Relaxed point defects in In2Se2S (Cc)

Each is one defect in a periodic cell, named by the atoms that it adds and removes. Nearby atoms may have rearranged, and its site needn't be the most stable one. Unless it was free, the lattice is the bulk crystal's, which may come from another functional.

One S vacancy (In20S9Se20, charge +2), relaxed in r2SCAN:
49
Lattice="9.2048 0 -6.9814 0 12.2666 0 8.4424 6.1333 6.4885" pbc="T T T"
In 9.2 2.925 -6.91
Se 8.218 9.491 -6.19
S 8.169 1.006 -5.906
In 12.186 14.745 -3.91
In 7.363 5.238 -3.819
In 8.185 9.473 -3.574
In 11.901 11.1 -3.643
In 4.846 11.169 -3.438
Se 13.941 7.147 -2.928
Se 10.643 8.936 -2.879
Se 14.452 15.166 -2.892
Se 7.088 2.879 -2.828
S 14.143 11.323 -2.815
Se 10.433 13.221 -2.844
Se 6.768 7.399 -2.666
Se 3.599 8.96 -2.7
S 7.091 11.382 -2.583
S 3.623 5.046 -2.484
In 14.375 7.165 -0.32
In 14.126 15.236 -0.26
In 7.025 3.011 -0.151
In 10.562 9.112 -0.243
In 10.843 13.295 -0.18
In 3.538 9.064 -0.057
In 3.775 13.226 -0.149
In 7.308 7.225 -0.046
In 0.272 7.293 0.033
Se 16.386 11.347 0.185
Se 12.848 5.15 0.438
Se 13.102 9.381 0.411
Se 9.583 15.545 0.434
Se 5.786 5.205 0.645
S 9.599 7.08 0.639
Se 6.053 9.446 0.63
Se 9.325 11.297 0.572
S 13.126 13.215 0.589
Se 2.573 3.268 0.673
Se 2.264 11.26 0.738
S 5.981 13.313 0.806
S 2.496 7.107 0.915
In 12.913 9.148 3.016
In 9.538 15.484 3.093
In 6.301 5.218 3.234
In 9.789 11.256 3.189
In 6.005 9.352 3.264
Se 11.682 6.991 3.79
Se 8.534 9.023 3.927
Se 8.295 13.285 3.913
S 8.549 5.19 4.067

One S vacancy (In20S9Se20, charge -2), relaxed in r2SCAN:
49
Lattice="9.2048 0 -6.9814 0 12.2666 0 8.4424 6.1333 6.4885" pbc="T T T"
In 9.195 3.035 -6.888
Se 8.208 9.362 -6.155
S 8.192 0.977 -6.074
Se 7.98 5.164 -6.023
In 11.825 11.171 -3.618
In 8.035 9.277 -3.501
In 4.682 3.193 -3.446
In 11.531 3.553 -3.447
In 4.858 11.24 -3.433
In 8.979 5.475 -3.205
Se 14.287 15.047 -3.005
Se 13.938 7.037 -2.949
Se 10.596 8.886 -2.912
Se 10.431 13.203 -2.878
Se 7.18 3.075 -2.811
S 14.104 11.224 -2.812
Se 6.658 7.225 -2.741
Se 3.605 9.006 -2.712
S 7.149 11.389 -2.723
S 3.569 5.17 -2.606
In 14.154 15.169 -0.426
In 14.359 7.15 -0.331
In 10.546 9.035 -0.28
In 10.836 13.243 -0.33
In 7 2.929 -0.25
In 7.205 7.179 -0.208
In 3.486 9.085 -0.072
In 0.183 7.114 0.047
In 3.71 13.338 -0.039
Se 12.893 5.104 0.424
Se 13.077 9.349 0.382
Se 9.553 15.461 0.425
Se 9.325 11.24 0.521
S 9.483 7.062 0.613
Se 6.005 9.396 0.629
S 13.055 13.277 0.617
Se 2.506 3.236 0.692
Se 5.808 5.127 0.682
Se 2.253 11.264 0.726
S 2.481 7.077 0.818
S 5.989 13.246 0.763
In 9.73 11.2 3.139
In 9.535 15.439 3.069
In 6.263 4.997 3.289
In 5.953 9.264 3.255
Se 11.813 7.131 3.798
Se 8.481 9.002 3.914
Se 8.272 13.257 3.893
S 8.562 5.177 3.989

One S vacancy (In20S9Se20, charge +1, atomic moments summing to 0.7 μB), relaxed in r2SCAN:
49
Lattice="9.2048 0 -6.9814 0 12.2666 0 8.4424 6.1333 6.4885" pbc="T T T"
In 9.149 3.045 -6.794
Se 8.284 9.446 -6.099
S 8.241 0.973 -5.957
In 6.181 5.499 -4.069
In 11.859 11.083 -3.662
In 8.206 9.512 -3.476
In 4.551 2.762 -3.422
In 4.895 11.076 -3.416
Se 10.72 13.377 -3
Se 14.006 7.249 -2.899
Se 10.671 8.916 -2.852
Se 7.039 3.099 -2.753
S 14.101 11.42 -2.849
Se 14.692 15.312 -2.763
S 3.769 4.981 -2.674
Se 3.592 8.904 -2.707
S 7.13 11.53 -2.663
Se 6.775 7.56 -2.546
In 14.438 7.105 -0.303
In 3.44 13.167 -0.282
In 10.828 13.318 -0.318
In 10.601 9.076 -0.226
In 14.213 15.228 -0.191
In 6.873 2.999 -0.144
In 7.339 7.225 -0.023
In 3.585 8.974 -0.049
In 0.265 7.175 0.134
Se 16.308 11.367 0.223
Se 12.872 5.1 0.456
Se 13.135 9.285 0.46
Se 9.383 11.287 0.539
Se 9.461 15.457 0.469
Se 2.552 3.234 0.592
S 13.127 13.185 0.559
Se 5.789 5.248 0.741
S 9.63 7.056 0.661
Se 6.069 9.455 0.679
Se 2.187 11.097 0.71
S 2.539 7.018 0.905
S 5.563 13.424 0.975
In 3.663 14.382 2.74
In 9.529 15.482 3.123
In 9.848 11.282 3.166
In 6.398 5.35 3.295
In 6.072 9.473 3.307
Se 11.584 6.846 3.658
Se 8.577 9.091 3.979
Se 8.368 13.269 3.959
S 8.659 5.253 4.084

One S vacancy (In20S9Se20, charge -1, atomic moments summing to 0.7 μB), relaxed in r2SCAN:
49
Lattice="9.2048 0 -6.9814 0 12.2666 0 8.4424 6.1333 6.4885" pbc="T T T"
In 9.189 3.003 -6.945
Se 8.181 9.389 -6.194
S 8.183 0.993 -6.035
In 11.886 11.243 -3.626
In 4.648 3.203 -3.453
In 11.42 3.478 -3.545
In 8.094 9.27 -3.548
In 8.848 5.127 -3.38
In 4.842 11.24 -3.418
Se 14.087 15.169 -2.994
Se 13.938 7.088 -2.947
Se 10.647 8.985 -2.907
Se 10.41 13.232 -2.854
Se 7.151 2.93 -2.804
Se 6.916 7.067 -2.777
S 14.162 11.277 -2.831
Se 3.611 8.994 -2.7
S 7.124 11.295 -2.662
S 3.57 5.176 -2.568
In 14.101 15.205 -0.387
In 14.358 7.177 -0.327
In 10.569 9.076 -0.277
In 10.83 13.26 -0.284
In 7.02 2.933 -0.211
In 7.278 7.157 -0.187
In 3.496 9.094 -0.063
In 0.188 7.151 0.041
In 3.736 13.343 -0.027
Se 12.873 5.147 0.449
Se 13.098 9.394 0.386
Se 16.422 11.288 0.43
Se 9.568 15.489 0.447
Se 9.32 11.261 0.537
S 9.551 7.083 0.631
Se 6.031 9.372 0.59
S 13.068 13.264 0.613
Se 2.494 3.261 0.697
Se 5.814 5.139 0.656
Se 2.266 11.287 0.736
S 5.999 13.259 0.8
S 2.464 7.109 0.854
In 9.528 15.428 3.088
In 5.964 9.294 3.225
In 9.736 11.207 3.151
In 6.225 5.041 3.27
Se 11.805 7.139 3.828
Se 8.493 8.986 3.881
Se 8.252 13.255 3.904
S 8.51 5.134 4.033

One Se vacancy (In20S10Se19, charge +2), relaxed in r2SCAN:
49
Lattice="9.2048 0 -6.9814 0 12.2666 0 8.4424 6.1333 6.4885" pbc="T T T"
In 9.127 2.95 -6.915
S 8.139 0.989 -5.946
In 11.958 3.975 -4.023
In 12.038 10.551 -3.916
In 7.993 9.299 -3.586
In 8.286 5.071 -3.536
In 4.582 3.19 -3.44
In 4.843 11.288 -3.438
Se 14.157 15.234 -3.097
Se 13.969 7.094 -2.962
S 14.087 11.175 -2.899
Se 7.116 2.825 -2.782
Se 6.796 7.088 -2.77
Se 10.487 8.862 -2.804
S 3.572 5.272 -2.704
S 7.096 11.302 -2.601
S 10.5 5.039 -2.52
In 14.064 15.331 -0.436
In 14.332 7.177 -0.328
In 7.06 2.911 -0.155
In 7.323 7.16 -0.188
In 3.601 9.01 -0.183
In 10.57 9.11 -0.164
In 3.817 13.269 -0.001
In 0.229 7.232 0.113
S 13.226 13.123 0.179
Se 16.593 15.581 0.286
Se 12.792 5.18 0.444
Se 13.105 9.408 0.4
Se 16.399 11.312 0.353
Se 2.508 3.294 0.506
Se 6.09 9.389 0.545
In 10.907 13.293 0.495
Se 5.86 5.14 0.647
Se 2.255 11.216 0.645
Se 9.274 11.312 0.596
Se 9.604 15.531 0.586
S 9.55 7.107 0.719
S 6.046 13.243 0.871
S 2.484 7.221 1.014
In 6.351 5.149 3.235
In 6.06 9.247 3.174
In 9.494 15.485 3.234
In 9.671 11.197 3.261
Se 12.062 15.122 3.698
Se 11.778 7.139 3.88
Se 8.535 8.931 3.918
Se 8.234 13.279 4.003
S 8.547 5.211 4.173

One Se vacancy (In20S10Se19, charge -2), relaxed in r2SCAN:
49
Lattice="9.2048 0 -6.9814 0 12.2666 0 8.4424 6.1333 6.4885" pbc="T T T"
Se 8.23 9.386 -6.195
S 8.193 1.038 -6.054
In 8.302 5.181 -3.579
In 8.194 9.254 -3.556
In 4.592 3.138 -3.435
In 4.906 11.244 -3.366
In 11.805 11.248 -3.171
In 11.28 3.085 -3.073
Se 14.009 7.117 -2.962
Se 14.087 15.228 -2.966
S 10.582 5.463 -2.939
Se 10.679 8.77 -2.891
Se 7.154 2.906 -2.829
Se 6.759 7.163 -2.785
S 14.267 11.229 -2.809
S 7.219 11.284 -2.661
Se 3.596 9.076 -2.615
Se 3.401 0.968 -2.52
S 3.567 5.101 -2.484
In 11.079 13.153 -1.133
In 14.139 15.2 -0.367
In 14.362 7.181 -0.339
In 10.477 9.043 -0.281
In 7.112 2.957 -0.167
In 7.221 7.151 -0.168
In 0.049 3.03 0.033
In 0.244 7.166 -0.002
In 3.444 9.217 0.037
In 3.703 13.368 0.164
Se 16.335 11.32 0.279
Se 13.037 9.337 0.417
Se 9.457 11.352 0.389
Se 9.631 15.309 0.374
Se 12.914 5.155 0.507
S 12.953 13.312 0.498
Se 5.774 5.111 0.628
Se 6.032 9.39 0.587
S 9.453 7.102 0.729
S 6.04 13.253 0.737
S 2.506 7.132 0.821
Se 2.283 11.339 1.03
Se 2.433 3.205 1.061
In 9.811 11.276 2.99
In 9.551 15.422 2.966
In 6.239 5.046 3.249
In 6.074 9.306 3.224
Se 8.62 9.037 3.875
Se 8.304 13.251 3.869
S 8.535 5.113 3.974

One Se vacancy (In20S10Se19, charge -1, atomic moments summing to 0.6 μB), relaxed in r2SCAN:
49
Lattice="9.2048 0 -6.9814 0 12.2666 0 8.4424 6.1333 6.4885" pbc="T T T"
Se 8.224 9.406 -6.202
S 8.197 1.029 -6.056
In 8.332 5.139 -3.573
In 8.173 9.282 -3.566
In 4.583 3.137 -3.437
In 4.892 11.245 -3.372
In 11.417 2.986 -3.249
In 11.834 11.328 -3.25
Se 13.975 7.112 -2.955
Se 14.121 15.154 -2.953
Se 10.681 8.907 -2.89
Se 7.143 2.88 -2.84
S 10.605 5.259 -2.826
Se 6.822 7.146 -2.778
S 14.241 11.267 -2.761
Se 3.598 9.067 -2.612
S 7.196 11.295 -2.65
Se 3.376 0.965 -2.537
S 3.558 5.093 -2.471
In 11.012 13.213 -0.95
In 14.361 7.17 -0.332
In 10.507 9.05 -0.274
In 14.134 15.204 -0.336
In 7.105 2.953 -0.193
In 7.229 7.166 -0.151
In 0.022 3.023 0.014
In 0.241 7.184 -0.011
In 3.442 9.196 0.039
In 3.743 13.346 0.113
Se 16.358 11.326 0.295
Se 9.642 15.377 0.342
Se 13.052 9.345 0.419
Se 9.443 11.361 0.38
Se 12.896 5.151 0.5
S 12.976 13.293 0.54
Se 5.776 5.111 0.611
Se 6.019 9.404 0.603
S 9.471 7.118 0.726
S 6.058 13.263 0.766
S 2.482 7.137 0.863
Se 2.447 3.189 1.004
Se 2.281 11.358 1.007
In 9.808 11.289 3.002
In 9.56 15.417 2.961
In 6.202 5.046 3.23
In 6.023 9.315 3.239
Se 8.579 9.06 3.861
Se 8.297 13.261 3.857
S 8.502 5.093 3.951

One In vacancy (In19S10Se20, charge -3), loosely relaxed in r2SCAN:
49
Lattice="9.2048 0 -6.9814 0 12.2666 0 8.4424 6.1333 6.4885" pbc="T T T"
In 9.081 3.097 -6.875
In 9.346 7.086 -6.868
S 8.151 0.962 -6.158
Se 8.168 9.382 -6.165
In 11.708 3.308 -3.598
In 11.86 11.188 -3.616
In 8.017 9.163 -3.509
In 4.713 3.174 -3.395
In 4.915 11.27 -3.438
Se 13.918 7.083 -2.988
Se 14.305 15.054 -3.034
Se 10.635 8.967 -2.899
S 14.146 11.226 -2.851
Se 10.454 13.268 -2.906
Se 7.179 3.108 -2.818
Se 7.027 6.945 -2.816
Se 3.621 9.03 -2.718
S 3.556 5.148 -2.578
S 7.184 11.276 -2.642
S 10.918 5.042 -2.317
In 14.296 7.181 -0.362
In 14.094 15.269 -0.431
In 6.992 2.958 -0.299
In 7.29 7.146 -0.309
In 10.551 9.082 -0.285
In 10.795 13.375 -0.309
In 3.496 9.089 -0.095
In 3.732 13.335 -0.021
Se 13.067 9.378 0.419
Se 12.815 5.166 0.459
Se 9.342 11.32 0.513
Se 16.367 11.308 0.469
Se 9.522 15.55 0.478
Se 6.017 9.362 0.577
S 13.037 13.33 0.566
Se 2.464 3.244 0.719
Se 5.821 5.167 0.664
Se 2.264 11.281 0.739
S 9.454 7.237 0.8
S 5.986 13.315 0.824
S 2.452 7.146 0.86
In 9.734 11.206 3.133
In 9.521 15.42 3.093
In 6.251 5.066 3.249
In 5.992 9.252 3.205
Se 11.814 7.124 3.855
Se 8.514 9.008 3.925
Se 8.295 13.246 3.934
S 8.523 5.137 4.057

One In vacancy (In19S10Se20, charge -2, atomic moments summing to 0.6 μB), relaxed in r2SCAN:
49
Lattice="9.2048 0 -6.9814 0 12.2666 0 8.4424 6.1333 6.4885" pbc="T T T"
Se 8.198 9.35 -6.181
S 8.187 0.985 -6.127
In 11.44 3.408 -3.629
In 11.898 11.292 -3.621
In 8.087 9.04 -3.541
In 4.725 3.175 -3.408
In 4.883 11.25 -3.394
Se 13.941 7.133 -2.969
Se 14.025 15.234 -2.987
Se 10.692 9.074 -2.878
S 14.195 11.293 -2.896
Se 10.402 13.316 -2.853
Se 7.174 2.891 -2.821
Se 7.521 6.644 -2.802
Se 3.597 9.02 -2.709
S 3.578 5.139 -2.555
S 10.479 5.348 -2.603
S 7.158 11.101 -2.644
In 17.514 9.242 -0.435
In 14.116 15.263 -0.36
In 6.995 2.899 -0.295
In 7.379 7.075 -0.263
In 14.343 7.211 -0.342
In 10.598 9.12 -0.263
In 10.802 13.357 -0.247
In 3.507 9.087 -0.077
In 3.72 13.349 0.006
In 0.16 7.054 0.08
Se 13.119 9.418 0.414
Se 16.353 11.304 0.437
Se 12.863 5.185 0.478
Se 6.056 9.312 0.524
Se 9.333 11.318 0.527
Se 9.524 15.538 0.493
Se 5.834 5.133 0.632
S 13.063 13.305 0.587
Se 2.441 3.285 0.721
Se 2.263 11.285 0.743
S 2.455 7.143 0.86
S 9.532 7.267 0.851
S 5.963 13.301 0.869
In 9.753 11.206 3.139
In 9.495 15.41 3.109
In 6.209 5.09 3.227
In 6.003 9.304 3.154
Se 11.815 7.118 3.869
Se 8.509 9.001 3.89
Se 8.274 13.237 3.916
S 8.466 5.102 4.08

One interstitial S atom (In20S11Se20, charge -2), loosely relaxed in r2SCAN:
51
Lattice="9.2048 0 -6.9814 0 12.2666 0 8.4424 6.1333 6.4885" pbc="T T T"
S 7.906 1.206 -5.868
In 11.678 3.061 -3.677
In 8.514 5.074 -3.565
In 8.164 9.292 -3.547
In 4.853 11.271 -3.45
In 4.64 3.183 -3.433
In 12.264 11.105 -3.187
Se 13.954 7.11 -3.103
Se 14.196 15.034 -2.998
Se 7.199 2.872 -2.84
Se 7.008 7.043 -2.779
Se 10.669 8.994 -2.786
Se 10.565 13.07 -2.83
S 7.15 11.31 -2.713
S 10.72 4.998 -2.614
S 3.628 5.197 -2.536
Se 3.572 9.137 -2.522
S 14.47 10.822 -2.155
In 14.23 7.303 -0.503
In 14.063 15.274 -0.374
In 7.052 2.952 -0.235
In 10.843 13.246 -0.194
In 7.518 6.978 -0.149
In 10.466 9.018 -0.146
In 0.035 2.879 -0.015
In 0.142 7.169 0.011
In 2.781 9.698 0.001
In 3.648 13.199 0.084
Se 1.443 11.896 0.217
Se 16.58 15.524 0.293
Se 12.863 5.197 0.414
Se 6.522 9.183 0.432
Se 12.984 9.443 0.447
Se 16.46 11.238 0.373
Se 5.774 5.121 0.504
Se 9.6 15.488 0.452
S 9.802 6.827 0.607
Se 9.307 11.281 0.596
Se 2.523 3.344 0.717
S 5.998 13.316 0.747
S 13.097 13.316 0.656
S 2.383 7.432 0.799
S 4.236 10.798 1.677
In 6.048 9.346 2.985
In 6.119 5.014 3.108
In 9.54 15.399 3.071
In 9.785 11.172 3.211
S 8.38 5.085 3.889
Se 11.886 7.165 3.853
Se 8.608 8.922 3.875
Se 8.257 13.213 3.877

One interstitial S atom (In20S11Se20, charge -1, atomic moments summing to 0.7 μB), loosely relaxed in r2SCAN:
51
Lattice="9.2048 0 -6.9814 0 12.2666 0 8.4424 6.1333 6.4885" pbc="T T T"
Se 8.165 9.383 -6.17
Se 8.049 5.169 -6.092
S 8.082 1.019 -6.035
In 11.691 3.061 -3.66
In 4.675 3.194 -3.452
In 8.512 5.108 -3.522
In 8.158 9.335 -3.529
In 4.851 11.24 -3.492
Se 13.935 7.159 -3.06
In 12.113 11.195 -2.957
Se 14.224 15.069 -3.022
Se 7.223 2.891 -2.856
Se 6.965 7.089 -2.794
Se 3.686 8.971 -2.78
Se 10.432 13.169 -2.753
S 10.754 5.054 -2.666
Se 10.655 8.996 -2.74
S 7.119 11.321 -2.666
S 3.642 5.173 -2.512
S 14.419 11.012 -2.168
In 14.297 7.216 -0.454
In 17.616 9.076 -0.507
In 14.095 15.205 -0.385
In 7.046 2.97 -0.234
In 7.317 7.094 -0.172
Se 1.706 11.333 -0.184
In 10.496 9.025 -0.108
In 3.421 9.295 -0.08
In 3.668 13.123 -0.058
In 10.766 13.336 -0.13
In 0.281 7.213 0.075
Se 12.871 5.147 0.378
Se 13.04 9.383 0.423
Se 5.741 5.124 0.537
Se 6.129 9.287 0.472
S 13.083 13.204 0.522
Se 9.565 15.572 0.513
Se 9.307 11.281 0.632
S 6.023 13.267 0.632
Se 2.498 3.137 0.702
S 9.55 6.978 0.729
S 2.541 7.235 0.866
S 3.85 11.131 1.793
In 5.952 9.439 3.103
In 9.593 15.467 3.147
In 6.148 5.084 3.152
In 9.798 11.225 3.233
Se 11.868 7.167 3.742
Se 8.522 9.008 3.853
S 8.434 5.164 3.989
Se 8.316 13.286 3.95

One interstitial Se atom (In20S10Se21, charge -2), loosely relaxed in r2SCAN:
51
Lattice="9.2048 0 -6.9814 0 12.2666 0 8.4424 6.1333 6.4885" pbc="T T T"
In 9.211 2.908 -6.972
S 7.88 1.221 -5.865
In 11.656 3.029 -3.658
In 8.518 5.1 -3.577
In 8.158 9.299 -3.54
In 4.848 11.272 -3.459
In 4.645 3.198 -3.431
Se 13.938 7.06 -3.114
In 12.278 11.068 -3.147
Se 14.181 14.993 -2.997
Se 7.211 2.89 -2.87
Se 7 7.048 -2.779
Se 10.654 8.979 -2.764
Se 10.565 13.038 -2.8
S 7.134 11.304 -2.688
S 10.716 4.987 -2.612
S 3.626 5.202 -2.519
Se 3.562 9.136 -2.545
S 14.484 10.696 -2.117
In 14.214 7.318 -0.517
In 14.069 15.27 -0.377
In 7.088 3.003 -0.273
In 7.547 6.943 -0.16
In 10.858 13.238 -0.171
In 10.442 9.008 -0.121
In 0.142 7.193 0.008
In 2.743 9.731 -0.043
In 3.62 13.26 0.049
Se 1.413 11.927 0.184
Se 16.58 15.544 0.299
Se 12.872 5.195 0.407
Se 16.446 11.274 0.368
Se 9.628 15.499 0.444
Se 5.761 5.135 0.481
Se 6.6 9.152 0.468
Se 12.96 9.445 0.456
S 9.826 6.791 0.605
Se 9.305 11.287 0.615
Se 2.493 3.375 0.743
S 13.116 13.309 0.664
S 5.985 13.411 0.716
S 2.382 7.466 0.785
Se 4.329 10.879 1.634
In 6.108 9.248 3.021
In 6.094 4.963 3.083
In 9.529 15.4 3.056
In 9.785 11.174 3.226
Se 11.884 7.175 3.83
S 8.345 5.064 3.888
Se 8.653 8.9 3.906
Se 8.249 13.212 3.876

One interstitial Se atom (In20S10Se21, charge -1, atomic moments summing to 0.7 μB), loosely relaxed in r2SCAN:
51
Lattice="9.2048 0 -6.9814 0 12.2666 0 8.4424 6.1333 6.4885" pbc="T T T"
Se 8.168 9.399 -6.166
Se 8.047 5.197 -6.098
S 8.073 1.028 -6.023
In 11.683 3.026 -3.647
In 4.694 3.218 -3.472
In 8.529 5.124 -3.536
In 8.152 9.34 -3.526
In 4.85 11.239 -3.5
Se 13.921 7.127 -3.063
Se 14.214 15.04 -3.027
Se 7.24 2.907 -2.887
Se 6.965 7.088 -2.802
Se 3.694 8.962 -2.8
In 12.101 11.169 -2.842
S 10.764 5.042 -2.67
Se 10.637 8.974 -2.706
S 7.109 11.319 -2.651
Se 10.413 13.153 -2.707
S 3.636 5.167 -2.501
S 14.45 10.967 -2.149
In 14.296 7.206 -0.462
In 17.6 9.09 -0.494
In 14.1 15.192 -0.392
In 7.072 3.011 -0.268
In 7.31 7.083 -0.183
Se 1.743 11.349 -0.228
In 10.471 9.004 -0.074
In 3.439 9.293 -0.11
In 3.663 13.215 -0.145
In 10.753 13.343 -0.094
In 0.285 7.235 0.069
Se 12.876 5.136 0.373
Se 13.022 9.373 0.408
Se 5.721 5.125 0.51
Se 6.133 9.271 0.491
S 13.082 13.189 0.516
S 6.027 13.305 0.548
Se 9.581 15.599 0.526
Se 9.294 11.276 0.649
Se 2.479 3.174 0.709
S 9.533 6.946 0.742
S 2.546 7.247 0.856
Se 3.872 11.239 1.822
In 6.157 5.056 3.13
In 5.976 9.369 3.135
In 9.79 11.218 3.245
In 9.592 15.468 3.156
Se 11.861 7.189 3.677
Se 8.541 8.982 3.87
Se 8.311 13.282 3.947
S 8.42 5.13 4.049

One interstitial In atom (In21S10Se20, charge +3), relaxed in r2SCAN:
51
Lattice="9.2048 0 -6.9814 0 12.2666 0 8.4424 6.1333 6.4885" pbc="T T T"
Se 8.192 9.446 -6.204
S 8.195 0.926 -6.034
In 11.674 7.059 -3.77
In 11.713 3.046 -3.746
In 12.015 11.4 -3.692
In 8.196 5.062 -3.569
In 7.956 9.302 -3.602
In 4.604 3.174 -3.412
In 4.777 11.23 -3.427
Se 14.195 15.088 -2.989
Se 14.159 7.147 -2.909
Se 7.152 2.795 -2.797
Se 10.558 9.238 -2.805
Se 10.379 13.256 -2.839
S 10.59 5.08 -2.742
Se 6.827 7.104 -2.731
Se 3.615 8.947 -2.704
S 14.167 11.252 -2.668
S 7.053 11.302 -2.632
S 3.619 5.167 -2.479
In 17.621 9.048 -0.491
In 14.076 15.235 -0.358
In 7.056 2.907 -0.155
In 10.851 13.288 -0.202
In 7.307 7.142 -0.112
In 14.322 7.178 -0.142
In 10.577 9.077 -0.054
In 3.577 9.226 -0.113
In 3.773 13.333 -0.109
In 0.057 7.193 -0.008
Se 16.358 11.249 0.322
Se 12.802 5.148 0.435
Se 13.119 9.44 0.426
Se 9.583 15.512 0.478
Se 2.503 3.287 0.65
Se 5.788 5.125 0.626
S 9.605 6.982 0.584
Se 6.093 9.421 0.555
Se 9.32 11.283 0.575
S 13.112 13.25 0.615
S 2.481 7.086 0.721
Se 2.246 11.311 0.737
S 5.99 13.234 0.809
In 9.537 15.436 3.112
In 6.306 4.958 3.182
In 6.1 9.489 3.157
In 9.804 11.228 3.188
Se 11.73 7.131 3.803
Se 8.552 8.974 3.858
Se 8.259 13.238 3.89
S 8.509 5.115 4.103

One interstitial In atom (In21S10Se20, charge +1), relaxed in r2SCAN:
51
Lattice="9.2048 0 -6.9814 0 12.2666 0 8.4424 6.1333 6.4885" pbc="T T T"
Se 8.163 9.294 -6.133
In 8.935 11.9 -4.704
In 11.744 3.238 -3.664
In 11.985 11.153 -3.563
In 4.596 3.161 -3.458
In 8.399 4.998 -3.545
In 8.107 9.037 -3.49
In 4.766 11.184 -3.473
Se 13.876 7.092 -3.146
Se 14.247 15.104 -3.002
Se 7.134 2.793 -2.802
Se 10.661 8.945 -2.811
S 14.249 11.177 -2.761
S 10.648 5.156 -2.713
Se 6.833 6.94 -2.692
S 7.072 11.138 -2.688
Se 10.657 13.296 -2.687
S 3.576 5.132 -2.504
In 13.969 7.273 -0.547
In 14.098 15.186 -0.391
In 7.082 2.94 -0.159
In 10.453 9.173 -0.201
In 7.327 7.086 -0.088
In 3.618 9.024 -0.122
In 3.846 13.29 -0.06
In 10.878 13.375 -0.054
In 0.323 7.161 0.026
S 16.278 7.468 0.215
Se 16.398 11.35 0.347
Se 12.826 5.116 0.4
Se 12.987 9.499 0.402
Se 6.14 9.366 0.534
Se 9.256 11.392 0.544
Se 9.582 15.602 0.542
Se 2.534 3.223 0.686
Se 5.814 5.103 0.68
S 9.583 7.125 0.731
S 13.16 13.248 0.683
Se 2.451 11.23 0.764
S 6.072 13.255 0.83
S 2.536 7.143 0.94
In 9.769 11.255 3.121
In 6.046 9.263 3.159
In 9.504 15.469 3.167
In 6.272 5.077 3.287
Se 12.042 15.066 3.738
Se 11.799 7.099 3.835
Se 8.587 8.98 3.805
Se 8.27 13.256 3.94
S 8.503 5.152 4.179
In 8.485 9.286 6.382

One interstitial In atom (In21S10Se20, charge +2, atomic moments summing to 0.7 μB), relaxed in r2SCAN:
51
Lattice="9.2048 0 -6.9814 0 12.2666 0 8.4424 6.1333 6.4885" pbc="T T T"
Se 8.146 9.33 -6.104
In 8.863 11.922 -4.739
In 11.74 3.231 -3.687
In 4.596 3.172 -3.455
In 8.398 4.983 -3.538
In 8.135 8.964 -3.48
In 12.078 11.114 -3.534
In 4.809 11.221 -3.466
Se 13.924 7.087 -3.113
Se 14.234 15.083 -2.995
Se 7.123 2.789 -2.785
Se 10.685 8.934 -2.82
S 7.2 11.182 -2.798
Se 10.614 13.216 -2.817
S 10.642 5.115 -2.68
Se 6.813 6.923 -2.688
Se 3.646 8.971 -2.729
S 14.325 11.172 -2.738
S 3.581 5.149 -2.512
In 13.995 7.264 -0.522
In 14.055 15.209 -0.389
In 10.467 9.145 -0.201
In 7.048 2.927 -0.144
In 7.298 7.081 -0.075
In 3.58 9.038 -0.102
In 10.796 13.337 -0.117
In 0.322 7.189 0.007
In 3.804 13.308 -0.043
Se 16.395 11.38 0.348
Se 12.814 5.139 0.422
S 16.291 7.569 0.355
Se 13.002 9.495 0.397
Se 6.108 9.375 0.528
Se 9.228 11.351 0.537
Se 9.57 15.582 0.505
S 13.087 13.24 0.608
Se 2.563 3.277 0.673
Se 5.787 5.096 0.693
S 9.554 7.123 0.749
Se 2.371 11.257 0.832
S 6.043 13.217 0.811
S 2.516 7.156 0.958
In 9.775 11.252 3.116
In 9.54 15.475 3.141
In 6.089 9.249 3.16
In 6.285 5.047 3.286
Se 11.808 7.097 3.842
Se 8.62 8.954 3.819
Se 8.288 13.272 3.924
S 8.518 5.136 4.177
In 8.524 9.342 6.378

S in place of one In atom (In19S11Se20, charge +3), loosely relaxed in r2SCAN:
50
Lattice="9.2048 0 -6.9814 0 12.2666 0 8.4424 6.1333 6.4885" pbc="T T T"
S 9.136 3.02 -6.833
Se 8.246 9.239 -6.188
Se 8.07 4.958 -6.066
S 8.318 1.46 -5.917
In 11.68 3.135 -3.569
In 8.204 9.239 -3.559
In 12.008 11.168 -3.605
In 4.607 3.121 -3.399
In 4.907 11.137 -3.435
In 8.429 4.966 -3.332
Se 14.059 7.132 -2.986
Se 14.216 15.06 -3.02
Se 10.474 13.193 -2.859
Se 10.721 8.913 -2.805
S 14.287 11.166 -2.786
Se 7.137 2.756 -2.746
S 10.737 5.188 -2.741
Se 6.951 7.044 -2.726
S 7.206 11.271 -2.723
S 3.53 5.04 -2.414
In 14.319 7.327 -0.407
In 14.164 15.218 -0.399
In 10.576 9.361 -0.254
In 10.884 13.429 -0.266
In 6.997 2.921 -0.128
In 7.006 7.251 -0.119
In 3.381 9.1 -0.136
In 3.613 13.198 -0.139
In 0.34 7.084 0.001
Se 13.023 5.218 0.424
Se 5.921 9.555 0.407
Se 13.111 9.498 0.459
Se 9.268 11.486 0.452
Se 9.523 15.575 0.492
S 13.104 13.316 0.65
Se 2.182 3.214 0.667
Se 5.741 5.127 0.688
Se 2.153 11.254 0.804
S 5.752 13.403 0.936
S 2.526 7.131 0.973
S 9.231 7.644 1.184
In 6.009 9.301 2.991
In 9.839 11.232 2.988
Se 8.679 8.684 3.15
In 9.517 15.364 3.114
In 6.269 5.023 3.285
Se 12.053 15.054 3.746
Se 11.8 7.021 3.761
Se 8.267 13.119 3.918
S 8.526 5.064 4.102
